Relaxed structures from a DFT study of these cases:
- HfCl4 adsorbed on a full inhibitor layer of butanal (bound by butanal → C4H7O* + ½ H2; 4.0 per nm²) on bare W(110)
- the reaction [C4H7O]* + HfCl4 → Cl* + [C4H7O]HfCl3* at a full inhibitor layer of butanal (bound by butanal → C4H7O* + ½ H2; 4.0 per nm²) on bare W(110)
- the reaction HfCl4 → HfCl3* + Cl* at a full inhibitor layer of butanal (bound by butanal → C4H7O* + ½ H2; 4.0 per nm²) on bare W(110)
- HfCl4 adsorbed on a full inhibitor layer of butanal (bound by butanal → C4H7O* + ½ H2; 4.0 per nm²), less one molecule per cell, on bare W(110)
- the reaction HfCl4 → HfCl3* + Cl* at a full inhibitor layer of butanal (bound by butanal → C4H7O* + ½ H2; 4.0 per nm²), less one molecule per cell, on bare W(110)

They can include metastable forms and reference structures, such as a clean host or a free molecule. Learned potentials proposed many of the starting structures, and made any amorphous part.

A slab (C20Cl4H35HfO5W84), relaxed in r2SCAN+rVV10 with the first 42 atoms held:
149
Lattice="12.9382 0 0 -5.9863 11.47 0 0 0 25" pbc="T T F"
W 3.862 0.273 6
W 11.586 0.819 6
W 6.373 1.365 6
W 1.159 1.912 6
W 8.883 2.458 6
W 3.669 3.004 6
W -1.545 3.55 6
W 6.179 4.096 6
W 0.965 4.643 6
W 8.69 5.189 6
W 3.476 5.735 6
W -1.738 6.281 6
W 5.986 6.827 6
W 0.772 7.374 6
W 8.497 7.92 6
W 3.283 8.466 6
W -1.931 9.012 6
W 5.793 9.558 6
W 0.579 10.104 6
W -4.635 10.651 6
W 3.09 11.197 6
W 0 0 8.235
W 7.724 0.546 8.235
W 2.51 1.092 8.235
W 10.235 1.639 8.235
W 5.021 2.185 8.235
W -0.193 2.731 8.235
W 7.531 3.277 8.235
W 2.317 3.823 8.235
W 10.042 4.37 8.235
W 4.828 4.916 8.235
W -0.386 5.462 8.235
W 7.338 6.008 8.235
W 2.124 6.554 8.235
W -3.09 7.101 8.235
W 4.635 7.647 8.235
W -0.579 8.193 8.235
W 7.145 8.739 8.235
W 1.931 9.285 8.235
W -3.283 9.832 8.235
W 4.441 10.378 8.235
W -0.772 10.924 8.235
W 6.366 1.351 10.418
W -1.548 3.553 10.442
W 8.705 5.199 10.427
W 0.767 7.375 10.438
W 3.856 0.263 10.501
W 11.582 0.821 10.46
W 1.169 1.895 10.465
W 8.872 2.461 10.474
W 3.663 3.012 10.499
W 6.185 4.087 10.483
W 0.958 4.641 10.471
W 3.49 5.728 10.481
W -1.752 6.273 10.48
W 5.976 6.824 10.502
W 8.503 7.919 10.495
W 3.276 8.476 10.472
W -1.945 8.995 10.452
W 5.799 9.544 10.47
W 0.573 10.119 10.474
W -4.644 10.643 10.49
W 3.079 11.202 10.451
W 10.237 1.611 12.547
W 5.001 2.15 12.649
W 7.533 3.261 12.563
W 2.272 3.837 12.629
W -0.404 5.401 12.572
W 7.325 5.964 12.624
W -0.584 8.153 12.649
W 1.924 9.284 12.581
W -0.782 10.883 12.634
W 6.929 11.443 12.612
W 2.539 1.137 12.74
W 10.02 4.331 12.746
W 2.115 6.598 12.719
W -3.061 7.103 12.748
W 4.591 7.657 12.653
W 7.063 8.704 12.734
W -3.282 9.809 12.716
W 7.673 0.535 12.788
W -0.188 2.71 12.756
W 4.829 4.905 12.819
W 4.415 10.408 12.756
O 3.483 4.328 14.344
C 9.45 0.425 14.447
O 5.911 8.088 14.361
C -1.196 4.13 14.457
C 1.205 7.943 14.473
Cl -4.478 11.143 14.531
C 3.872 1.951 14.595
C 4.392 3.312 14.61
C 6.395 5.712 14.649
C 6.853 7.1 14.626
O 8.09 0.59 14.693
H 10.001 1.386 14.673
H 2.751 2.054 14.678
O 10.368 4.152 14.664
H -0.726 5.114 14.746
O -0.184 7.864 14.683
H 1.588 8.944 14.797
C -0.451 2.955 14.937
H 5.3 5.736 14.858
C 1.985 6.796 14.928
C 4.16 10.696 14.939
Cl -2.868 6.883 15.249
H -1.157 2.23 15.345
H 7.061 3.747 15.286
H 1.327 6.012 15.307
Hf -1.74 9.079 15.282
H 3.429 9.992 15.346
H 5.064 3.565 15.425
H 7.597 7.419 15.353
H 4.154 0.042 15.452
H 11.961 0.201 15.538
H 1.397 3.903 15.534
H 8.226 5.018 15.523
H 3.755 7.87 15.53
C 7.161 4.798 15.604
C 4.425 1.077 15.696
H 5.519 1.095 15.666
C 0.663 3.199 15.938
H 3.759 6.159 15.915
C 3.127 7.05 15.893
C 5.289 10.914 15.93
H 5.873 9.993 16.02
H 1.198 2.256 16.09
Cl 0.047 9.985 16.619
Cl -3.309 9.579 17.039
C 3.912 1.416 17.087
C 6.718 4.955 17.057
H 10.198 0.813 17.23
H 2.837 1.248 17.164
H -0.369 4.666 17.168
H 5.652 4.743 17.182
H 4.115 2.462 17.334
C 0.139 3.704 17.281
C 2.646 7.347 17.312
H 2.035 8.251 17.343
C 4.772 11.346 17.3
H 6.892 5.976 17.403
H -0.58 3.001 17.708
H 7.275 4.279 17.708
H 2.037 6.524 17.695
H 4.098 10.595 17.719
H 4.4 0.785 17.83
H 11.581 0.023 18.003
H 0.952 3.835 17.998
H 3.493 7.482 17.988

A slab (C20Cl4H35HfO5W84), relaxed in r2SCAN+rVV10 with the first 42 atoms held:
149
Lattice="12.9382 0 0 -5.9863 11.47 0 0 0 25" pbc="T T F"
W 3.862 0.273 6
W 11.586 0.819 6
W 6.373 1.365 6
W 1.159 1.912 6
W 8.883 2.458 6
W 3.669 3.004 6
W -1.545 3.55 6
W 6.179 4.096 6
W 0.965 4.643 6
W 8.69 5.189 6
W 3.476 5.735 6
W -1.738 6.281 6
W 5.986 6.827 6
W 0.772 7.374 6
W 8.497 7.92 6
W 3.283 8.466 6
W -1.931 9.012 6
W 5.793 9.558 6
W 0.579 10.104 6
W -4.635 10.651 6
W 3.09 11.197 6
W 0 0 8.235
W 7.724 0.546 8.235
W 2.51 1.092 8.235
W 10.235 1.639 8.235
W 5.021 2.185 8.235
W -0.193 2.731 8.235
W 7.531 3.277 8.235
W 2.317 3.823 8.235
W 10.042 4.37 8.235
W 4.828 4.916 8.235
W -0.386 5.462 8.235
W 7.338 6.008 8.235
W 2.124 6.554 8.235
W -3.09 7.101 8.235
W 4.635 7.647 8.235
W -0.579 8.193 8.235
W 7.145 8.739 8.235
W 1.931 9.285 8.235
W -3.283 9.832 8.235
W 4.441 10.378 8.235
W -0.772 10.924 8.235
W 6.369 1.35 10.418
W -1.548 3.553 10.445
W 8.704 5.201 10.429
W 0.764 7.376 10.438
W 3.865 0.266 10.483
W 11.594 0.825 10.471
W 1.166 1.9 10.454
W 8.876 2.463 10.476
W 3.666 3.015 10.491
W 6.187 4.086 10.483
W 0.954 4.642 10.465
W 3.486 5.724 10.475
W -1.754 6.274 10.48
W 5.972 6.822 10.498
W 8.499 7.923 10.505
W 3.276 8.475 10.466
W -1.943 9.002 10.456
W 5.8 9.551 10.483
W 0.577 10.118 10.469
W -4.648 10.646 10.499
W 3.084 11.201 10.453
W 10.238 1.608 12.548
W 7.533 3.26 12.564
W 2.27 3.849 12.626
W -0.403 5.395 12.568
W 7.316 5.973 12.627
W 4.59 7.644 12.637
W 1.922 9.286 12.585
W -0.801 10.894 12.641
W 0.033 0.008 12.658
W 2.548 1.155 12.684
W 5.008 2.163 12.654
W 2.11 6.594 12.719
W -3.062 7.089 12.717
W -0.584 8.153 12.651
W -3.26 9.87 12.703
W 7.669 0.538 12.772
W -0.171 2.685 12.787
W 10.028 4.338 12.76
W 4.82 4.907 12.82
W 7.061 8.699 12.763
W 4.389 10.406 12.752
O 3.46 4.312 14.342
C 9.421 0.448 14.439
O 5.793 8.052 14.362
C -1.195 4.15 14.47
C 1.197 7.935 14.469
C 3.848 1.92 14.588
C 4.352 3.284 14.618
C 6.367 5.699 14.633
C 6.768 7.106 14.631
Cl -4.969 10.15 14.554
O 8.066 0.634 14.685
H 9.988 1.398 14.671
H 2.716 1.945 14.67
O 10.368 4.2 14.679
O -0.193 7.875 14.693
H -0.71 5.127 14.753
H 5.268 5.69 14.833
H 1.594 8.928 14.795
C 1.97 6.781 14.924
C 4.111 10.705 14.933
C -0.475 2.959 14.955
Cl -2.925 7.022 15.23
H 7.056 3.752 15.29
H 1.305 5.994 15.285
Hf -1.667 9.179 15.29
H 3.358 10.008 15.312
H 11.741 2.25 15.364
H 5.021 3.535 15.436
H 7.484 7.442 15.38
H 4.106 0.04 15.486
H 8.203 5.043 15.526
H 11.906 0.173 15.635
H 5.525 1.058 15.622
H 1.399 3.858 15.557
C 7.14 4.806 15.602
H 3.704 7.873 15.589
C 4.435 1.068 15.692
H 3.75 6.15 15.91
C 3.094 7.024 15.912
C 0.644 3.174 15.957
C 5.179 10.918 15.992
H 1.152 2.215 16.105
H 5.718 9.98 16.148
Cl 0.174 10.038 16.577
C 3.981 1.453 17.092
C 6.686 4.967 17.052
Cl -3.136 9.695 17.128
H 10.048 0.883 17.187
H 2.901 1.346 17.202
H -0.35 4.667 17.19
H 5.622 4.739 17.173
H 4.249 2.487 17.321
C 0.132 3.691 17.3
C 2.586 7.251 17.334
C 4.579 11.398 17.312
H 6.841 5.993 17.391
H 1.954 8.139 17.393
H -0.605 3.006 17.726
H 7.25 4.305 17.711
H 1.993 6.398 17.675
H 3.847 10.68 17.69
H 4.456 0.803 17.827
H 0.949 3.799 18.018
H 3.42 7.378 18.028
H 11.339 0.057 18.073
